Relaxed structures from a DFT study of N on O's site in a stack of orthorhombic Hf0.5Zr0.5O2 between TiN(111) electrodes

They can include metastable forms and reference structures, such as a clean host or a free molecule. Learned potentials proposed many of the starting structures, and made any amorphous part.

A periodic cell (Hf36N61O143Ti80Zr36), relaxed in HSE06:
356
Lattice="15.1531 0 0 0 10.5307 0 -2.4378 1.1262 24.9902" pbc="T T T"
Ti 8.777 0.11 0.023
Ti 11.841 0.068 0.041
Ti 5.664 0.197 0.016
Ti 11.821 5.365 0.002
Ti 5.681 5.502 0.002
Ti 1.113 8.042 0.048
Ti 10.26 8.108 0.046
Ti 2.725 0.2 0.115
Ti 1.103 2.754 0.063
Ti 4.087 2.847 0.062
Ti 10.165 2.758 0.055
Ti 2.729 5.442 0.095
Ti 4.105 8.082 0.051
N 10.247 6.305 1.019
N 10.283 1.018 1.103
N 4.181 1.112 1.147
N 7.21 1.103 1.066
N 13.284 1.075 1.114
N 2.614 3.689 1.146
N 5.669 3.734 1.091
N 8.732 3.711 1.087
N 11.731 3.657 1.095
N 14.763 3.693 1.115
N 1.147 6.294 1.148
N 13.266 6.32 1.098
N 7.201 6.357 1.092
N 8.729 8.936 1.103
N 11.754 8.917 1.127
N 5.669 8.992 1.115
N 14.787 8.955 1.139
N 1.147 1.026 1.158
N 4.162 6.369 1.156
N 2.632 8.969 1.15
Ti 7.231 4.535 2.247
Ti 8.71 7.221 2.244
Ti 5.641 1.937 2.289
Ti 14.768 1.895 2.334
Ti 2.636 1.965 2.327
Ti 8.701 1.976 2.271
Ti 11.795 1.971 2.286
Ti 13.259 4.544 2.285
Ti 1.162 4.558 2.341
Ti 4.152 4.625 2.31
Ti 10.229 4.591 2.255
Ti 14.756 7.141 2.344
Ti 2.629 7.242 2.325
Ti 5.668 7.202 2.268
Ti 11.795 7.223 2.275
Ti 7.239 9.823 2.254
Ti 10.215 9.848 2.321
Ti 13.252 9.802 2.293
Ti 1.118 9.852 2.333
Ti 4.196 9.882 2.303
N 5.688 0.215 3.517
N 8.729 0.191 3.508
N 11.76 0.177 3.539
N 7.206 2.823 3.498
N 10.242 2.811 3.517
N 8.726 5.446 3.491
N 11.754 5.441 3.519
N 5.682 5.47 3.513
N 7.216 8.089 3.506
N 10.247 8.065 3.518
N 2.644 0.184 3.568
N 14.769 0.192 3.574
N 1.124 2.816 3.569
N 4.153 2.822 3.558
N 13.261 2.814 3.551
N 2.643 5.452 3.572
N 14.773 5.452 3.559
N 1.124 8.084 3.569
N 4.156 8.08 3.556
N 13.257 8.074 3.556
Ti 7.233 1.008 4.705
Ti 8.72 3.704 4.735
Ti 7.208 6.293 4.71
Ti 8.712 8.951 4.745
Ti 4.135 1.035 4.811
Ti 13.236 1.023 4.82
Ti 1.147 1.086 4.846
Ti 10.239 1.079 4.765
Ti -0.404 3.712 4.756
Ti 2.676 3.704 4.824
Ti 5.679 3.699 4.756
Ti 11.736 3.69 4.786
Ti 1.161 6.345 4.834
Ti 4.124 6.29 4.806
Ti 13.234 6.296 4.813
Ti 10.237 6.357 4.754
Ti -0.393 8.973 4.769
Ti 2.69 8.976 4.814
Ti 5.691 8.978 4.76
Ti 11.733 8.958 4.809
N 7.205 4.581 5.85
N 8.71 1.924 5.915
N 5.732 1.951 5.93
N 10.233 4.538 5.934
N 5.708 7.215 5.928
N 8.714 7.178 5.915
N 4.189 9.816 5.941
N 10.221 9.808 5.929
N 7.195 9.885 5.894
N 2.671 1.904 6.005
N -0.41 1.951 5.983
N 11.758 1.959 5.952
N 1.137 4.579 5.989
N 4.194 4.559 5.981
N 13.202 4.592 5.983
N -0.411 7.214 5.97
N 2.665 7.179 5.997
N 11.752 7.222 5.959
N 1.125 9.846 5.993
N 13.195 9.86 5.993
Ti 7.264 2.902 6.992
Ti 5.771 5.418 6.983
Ti 8.687 5.393 7.009
Ti 7.262 8.151 6.969
Ti 5.66 10.732 6.997
Ti 8.717 10.686 7.007
Ti 10.248 2.74 7.085
Ti 1.124 2.819 7.116
Ti 4.221 2.823 7.124
Ti 13.309 2.896 7.085
Ti -0.44 5.441 7.099
Ti 11.665 5.512 7.067
Ti 10.248 8.007 7.09
Ti 1.103 8.085 7.108
Ti 4.224 8.12 7.083
Ti 13.295 8.16 7.082
Ti -0.476 10.708 7.119
Ti 11.644 10.792 7.103
Ti 2.682 5.38 7.155
Ti 2.728 10.633 7.154
O 7.22 6.364 8.14
O 5.845 9.023 8.127
O 5.867 3.701 8.173
O 1.264 1.13 8.309
O 1.213 6.427 8.332
O -0.504 3.575 8.37
O 8.732 3.607 8.394
O 10.023 6.226 8.404
O -0.511 8.839 8.36
O 4.236 0.928 8.465
O 9.895 1.008 8.465
O 8.751 8.787 8.472
Zr 2.667 2.312 9.534
Zr 10.446 4.444 9.541
Zr 10.494 9.74 9.533
Zr 0.723 4.769 9.553
Zr 2.593 7.604 9.563
Zr 0.694 10.04 9.551
Zr 8.066 1.814 9.739
Zr 13.08 1.619 9.839
Zr 4.91 4.405 9.823
Zr 8.034 7.127 9.82
Zr 4.813 9.663 9.758
Zr 13.035 6.917 9.858
O 6.657 0.595 10.622
O 11.687 3.14 10.691
O 6.617 3.154 10.707
O 6.612 5.852 10.694
O 6.586 8.441 10.716
O 11.641 8.39 10.709
O 11.678 0.502 10.84
O 11.66 5.758 10.839
O 1.74 0.753 10.986
O 1.343 3.297 10.957
O -0.863 5.502 11.035
O 9.129 5.735 10.996
O 1.723 6.014 11.014
O 1.283 8.58 11.002
O 9.152 10.977 11.017
O 3.997 2.912 11.134
O 9.166 3.068 11.057
O -0.852 10.75 11.073
O 3.943 8.172 11.207
O 9.104 8.297 11.245
O 13.997 2.744 11.387
O 13.961 8.001 11.399
O 4.344 10.716 11.538
O 4.342 5.439 11.582
Hf 7.718 4.449 11.943
Hf 5.51 1.786 12.021
Hf 5.47 7.071 12.036
Hf 7.724 9.729 11.966
Hf 10.539 1.801 12.056
Hf 12.857 4.346 12.054
Hf 2.677 4.453 12.149
Hf 10.53 7.026 12.117
Hf 12.856 9.613 12.059
Hf 2.682 9.715 12.134
Hf 0.447 1.797 12.194
Hf 0.43 7.069 12.211
O 6.811 0.602 13.238
O 11.537 3.149 13.303
O 6.446 3.287 13.26
O 6.844 5.895 13.265
O 11.506 8.439 13.312
O 6.447 8.527 13.275
O 11.847 11.063 13.327
O 11.816 5.775 13.353
O 1.427 3.146 13.454
O 1.719 5.779 13.483
O 1.42 8.411 13.479
O 1.725 11.045 13.475
O 8.884 3.956 13.599
O 9.458 1.285 13.729
O -1.234 3.914 13.831
O 9.455 6.564 13.821
O -1.259 9.177 13.847
O 8.826 9.229 13.774
O -0.645 1.24 13.899
O 4.477 1.378 13.894
O 3.761 3.939 13.904
O -0.668 6.506 13.903
O 4.48 6.645 13.915
O 3.767 9.21 13.912
Zr 12.889 2.175 14.647
Zr 7.87 2.27 14.614
Zr 5.431 4.847 14.563
Zr 7.805 7.493 14.581
Zr 5.43 10.12 14.569
Zr 10.459 10.093 14.614
Zr 2.812 2.163 14.72
Zr 10.382 4.747 14.714
Zr 0.367 4.781 14.744
Zr 2.811 7.438 14.731
Zr 12.858 7.422 14.653
Zr 0.366 10.047 14.736
O 6.832 0.84 15.858
O 11.841 0.857 15.904
O 6.414 3.478 15.853
O 11.601 3.506 15.883
O 6.831 6.096 15.858
O 11.841 6.122 15.931
O 6.449 8.745 15.859
O 11.502 8.752 15.89
O 1.742 0.849 15.997
O 1.415 3.481 16.017
O 1.742 6.125 16.005
O 1.404 8.747 16.029
N 8.961 2.963 16.194
O 8.847 8.112 16.347
O -1.216 2.809 16.408
O 3.791 2.802 16.449
O 4.414 5.433 16.364
O 9.453 5.527 16.406
O -1.256 8.065 16.411
O 3.801 8.078 16.45
O 4.416 10.7 16.365
O 9.458 10.717 16.372
O -0.642 5.447 16.466
O -0.653 10.705 16.465
Hf 5.477 1.89 17.107
Hf 10.46 1.938 17.125
Hf 7.82 4.478 17.119
Hf 5.481 7.149 17.114
Hf 7.795 9.8 17.132
Hf 2.785 4.537 17.218
Hf 12.858 4.535 17.192
Hf 10.489 7.193 17.155
Hf 2.784 9.799 17.219
Hf 12.836 9.795 17.182
Hf 0.406 1.889 17.254
Hf 0.397 7.162 17.259
O 6.487 3.236 18.411
O 6.467 8.516 18.432
O 11.493 3.277 18.454
O 1.714 5.818 18.524
O 6.796 5.901 18.455
O 11.832 5.904 18.474
O 11.5 8.538 18.461
O 1.721 11.085 18.519
O 6.794 11.152 18.458
O 11.848 11.152 18.488
O 1.428 3.19 18.585
O 1.43 8.456 18.587
O 4.409 1.345 18.813
O 4.397 6.612 18.797
O 9.445 1.385 18.892
O -1.267 3.969 18.932
O 3.815 3.96 18.93
O 9.458 6.644 18.915
O -1.263 9.233 18.917
O 3.807 9.233 18.942
O 8.824 9.265 18.901
O -0.648 1.341 19.004
O 8.814 3.999 18.953
O -0.655 6.603 19.003
Zr 7.808 2.232 19.739
Zr 12.843 2.241 19.721
Zr 5.435 4.881 19.672
Zr 10.454 4.895 19.712
Zr 7.808 7.487 19.707
Zr 12.846 7.514 19.73
Zr 5.414 10.155 19.7
Zr 10.451 10.16 19.711
Zr 2.849 2.171 19.773
Zr 0.362 4.821 19.791
Zr 2.853 7.436 19.775
Zr 0.36 10.088 19.785
O 1.676 0.953 21.045
O 6.403 3.549 21.001
O 11.391 3.545 21.078
O 1.683 6.216 21.059
O 6.748 6.152 21.112
O 11.858 6.176 21.082
O 6.4 8.795 21.071
O 11.415 8.817 21.073
O 6.724 11.434 21.114
O 11.877 11.45 21.096
O 1.384 3.594 21.23
O 4.197 5.744 21.152
O 1.376 8.854 21.227
O 4.181 11.012 21.175
O -1.29 2.965 21.42
O 3.83 3.058 21.431
O 9.388 5.607 21.421
O -1.28 8.23 21.418
O 8.883 8.195 21.359
O 3.827 8.31 21.438
O 9.408 10.898 21.383
O 8.818 2.916 21.48
O -0.734 5.52 21.485
O -0.724 10.782 21.486
Hf 7.87 9.808 22.14
Hf 0.252 1.934 22.191
Hf 5.318 2.011 22.243
Hf 7.85 4.597 22.183
Hf 2.823 4.713 22.229
Hf 0.247 7.188 22.203
Hf 5.327 7.229 22.232
Hf 2.801 9.953 22.22
Hf 10.46 2.002 22.27
Hf 12.781 4.633 22.287
Hf 10.443 7.256 22.273
Hf 12.792 9.891 22.278
O 11.057 5.682 23.637
O 12.24 8.316 23.642
O 10.993 10.965 23.649
O 6.388 3.062 23.669
O 12.219 3.059 23.651
O 4.666 5.73 23.66
O 1.685 5.756 23.693
O 1.685 11.046 23.683
O 4.8 11.088 23.688
O 7.798 10.993 23.8
O 0.239 3.068 23.861
O 0.249 8.352 23.862
Ti 4.786 4.046 24.94
Ti 10.801 3.992 24.943
Ti 12.356 1.386 24.979
Ti 6.204 6.577 24.977
Ti 12.362 6.664 24.972
Ti 4.713 9.335 24.959
Ti 10.881 9.251 24.969
